Relaxed point defects in Ba8Co5Ge7O28 (P1)

Each is one defect in a periodic cell, named by the atoms that it adds and removes. Nearby atoms may have rearranged, and its site needn't be the most stable one. Unless it was free, the lattice is the bulk crystal's, which may come from another functional.

One O vacancy (Ba16Co10Ge14O55, net moment 6 μB), relaxed in r2SCAN+U:
95
Lattice="8.3591 -8.376 -0.0078 -8.3768 -8.3938 -0.0018 -16.7408 -8.4091 -11.1424" pbc="T T T"
Ge -13.74 -17.987 -10.908
Ge -22.106 -17.923 -10.934
Ge -11.309 -15.691 -10.947
Ge -19.751 -15.573 -10.914
Co -12.647 -12.652 -10.746
O -12.504 -16.84 -10.257
O -21.021 -16.669 -10.266
O -9.813 -16.258 -10.175
O -15.269 -9.084 -10.164
O -13.233 -19.463 -10.097
O -15.199 -17.429 -10.106
O -18.305 -16.127 -10.073
O -11.688 -14.232 -10.07
O -20.228 -14.088 -10.098
O -14.401 -13.41 -10.059
O -13.141 -10.892 -10.005
O -17.956 -19.883 -9.592
O -17.796 -11.553 -9.632
O -15.61 -22.149 -9.504
Ba -15.39 -19.6 -8.408
Ba -9.672 -14.022 -8.378
Ba -15.281 -11.268 -8.431
Ba -11.152 -18.248 -8.325
Ba -13.839 -15.391 -8.337
Ba -5.608 -15.381 -8.266
Ba -18.237 -14.001 -8.317
Ba -11.176 -9.773 -8.334
O -13.668 -17.965 -7.093
O -11.362 -15.667 -7.055
O -13.765 -9.594 -7.036
O -11.452 -7.233 -7.036
O -16.102 -15.233 -6.711
O -11.016 -20.369 -6.609
O -9.072 -18.336 -6.588
O -14.084 -13.299 -6.622
O -5.722 -13.24 -6.594
O -11.034 -11.909 -6.611
O -9.036 -9.945 -6.641
O -7.685 -15.244 -6.528
O -16.719 -12.591 -6.476
O -8.371 -12.591 -6.415
Ge -9.555 -19.82 -5.78
Ge -15.566 -13.805 -5.819
Ge -9.564 -11.398 -5.797
Ge -7.174 -13.752 -5.747
Co -12.55 -12.618 -5.557
Co -8.381 -8.379 -5.627
Co -8.38 -16.81 -5.533
Co -4.19 -12.597 -5.529
Ge -5.342 -9.561 -5.368
Ge -5.409 -18.017 -5.32
Ge -11.353 -15.621 -5.327
Ge -3.057 -15.624 -5.316
O -4.213 -16.835 -4.665
O -4.181 -8.387 -4.664
O -6.83 -9.028 -4.586
O -6.853 -17.482 -4.461
O -9.903 -16.145 -4.479
O -3.583 -14.168 -4.48
O -11.855 -14.142 -4.517
O -13.259 -11.107 -4.488
O -4.859 -11.03 -4.518
O -9.918 -7.756 -4.541
O -1.19 -11.476 -4.056
O -9.534 -11.393 -4.071
O -7.236 -5.427 -4.096
O -7.153 -13.706 -4.02
Ba -7.064 -11.114 -2.916
Ba -1.4 -14.021 -2.809
Ba -1.307 -5.618 -2.761
Ba -5.678 -15.535 -2.743
Ba 1.314 -11.277 -2.732
Ba -11.221 -9.862 -2.726
Ba -2.835 -9.819 -2.699
Ba -5.548 -6.96 -2.722
O -3.052 -15.69 -1.524
O -5.379 -9.553 -1.511
O 3.014 -9.591 -1.492
O -3.03 -7.224 -1.493
O 0.601 -6.966 -1.165
O 2.665 -13.19 -1.126
O -0.788 -10.015 -0.987
O -9.033 -9.919 -0.985
O -7.711 -6.993 -1.012
O 0.174 -4.123 -0.955
O -2.564 -3.556 -1.029
O -0.187 -12.697 -0.891
O -2.88 -11.948 -0.881
Ge -1.3 -11.516 -0.184
Co 1.186 -5.567 -0.158
Ge -1.063 -3.107 -0.222
Co 1.261 -13.726 -0.117
Co -8.335 -8.406 -0.14
Co -4.182 -4.183 -0.06
Co -0.047 -8.43 -0.049
